Relaxed crystal structures

Ag2CrO4 (Pnma), relaxed in r2SCAN:
{"group": "Pnma", "cell": {"a": 10.028, "b": 6.942, "c": 5.51}, "sites": [["Ag", "4a", 0, 0, 0], ["Ag", "4c", 0.1355, 0.25, 0.5086], ["Cr", "4c", 0.3176, 0.25, 0.0223], ["O", "4c", 0.1534, 0.25, 0.0782], ["O", "4c", 0.3496, 0.25, 0.729], ["O", "8d", 0.1152, 0.5566, 0.6482]]}

AgMgVO4 (Pnma), relaxed in r2SCAN:
{"group": "Pnma", "cell": {"a": 9.408, "b": 6.705, "c": 5.315}, "sites": [["Ag", "4c", 0.1507, 0.25, 0.4973], ["Mg", "4a", 0, 0, 0], ["V", "4c", 0.3218, 0.25, 0.023], ["O", "4c", 0.1348, 0.25, 0.0584], ["O", "4c", 0.3841, 0.25, 0.7141], ["O", "8d", 0.1144, 0.5516, 0.6833]]}
